Relaxed crystal structures

SrZnOSe (P63mc), relaxed in r2SCAN:
{"group": "P6_3mc", "cell": {"a": 4.019, "c": 11.812}, "sites": [["Sr", "2b", "1/3", "2/3", 0], ["Zn", "2a", 0, 0, 0.2188], ["O", "2a", 0, 0, 0.059], ["Se", "2b", "1/3", "2/3", 0.298]]}

BaZnOSe (P63mc), relaxed in r2SCAN:
{"group": "P6_3mc", "cell": {"a": 4.165, "c": 12.258}, "sites": [["Ba", "2b", "1/3", "2/3", 0], ["Zn", "2a", 0, 0, 0.2201], ["O", "2a", 0, 0, 0.0662], ["Se", "2b", "1/3", "2/3", 0.2908]]}

BaZnOSe (Cmcm), relaxed in r2SCAN:
{"group": "Cmcm", "cell": {"a": 4.081, "b": 13.254, "c": 6.188}, "sites": [["Ba", "4c", 0, 0.3977, 0.25], ["Zn", "4c", 0, 0.0932, 0.25], ["O", "4a", 0, 0, 0], ["Se", "4c", 0, 0.6934, 0.25]]}

MgZn4Se5 (P3m1), relaxed in r2SCAN:
{"group": "P3m1", "cell": {"a": 4.038, "c": 33.209}, "sites": [["Mg", "1a", 0, 0, 0], ["Mg", "1a", 0, 0, 0.2048], ["Zn", "1a", 0, 0, 0.4056], ["Zn", "1a", 0, 0, 0.6024], ["Zn", "1a", 0, 0, 0.7991], ["Zn", "1b", "1/3", "2/3", 0.1023], ["Zn", "1b", "1/3", "2/3", 0.3072], ["Zn", "1b", "1/3", "2/3", 0.504], ["Zn", "1b", "1/3", "2/3", 0.7008], ["Zn", "1b", "1/3", "2/3", 0.8974], ["Se", "1a", 0, 0, 0.1271], ["Se", "1a", 0, 0, 0.3315], ["Se", "1a", 0, 0, 0.5283], ["Se", "1a", 0, 0, 0.7251], ["Se", "1a", 0, 0, 0.9222], ["Se", "1b", "1/3", "2/3", 0.0285], ["Se", "1b", "1/3", "2/3", 0.2334], ["Se", "1b", "1/3", "2/3", 0.4299], ["Se", "1b", "1/3", "2/3", 0.6267], ["Se", "1b", "1/3", "2/3", 0.8234]]}

MgZn4Se5 (I-4), relaxed in r2SCAN:
{"group": "I-4", "cell": {"a": 9.044, "c": 5.726}, "sites": [["Mg", "2a", 0, 0, 0], ["Zn", "8g", 0.4004, 0.1974, 0.001], ["Se", "8g", 0.2055, 0.1037, 0.2601], ["Se", "2c", 0, 0.5, 0.25]]}
